Relaxed surfaces of TaP4Si2 (P63/mmc)

Miller indices refer to the conventional cell with roughly a = 3.5 Å, c = 25.0 Å. A slab's termination, or an adsorbate's site, needn't be the most stable one. Unless it was free, the lattice is the bulk crystal's, which may come from another functional.

A (0001) slab (8 P, 4 Si and 2 Ta atoms), relaxed in r2SCAN+D4:
14
Lattice="3.5208 0 0 -1.7604 3.0491 0 0 0 36.7588" pbc="T T F"
P 0 2.033 7.46
Si 1.76 1.016 8.433
P 1.76 1.016 10.653
Ta 0 0 12.119
P 1.76 1.016 13.581
Si 1.76 1.016 15.802
P 0 2.033 16.773
P 1.76 1.016 19.986
Si 0 2.033 20.957
P 0 2.033 23.177
Ta 0 0 24.64
P 0 2.033 26.106
Si 0 2.033 28.326
P 1.76 1.016 29.299
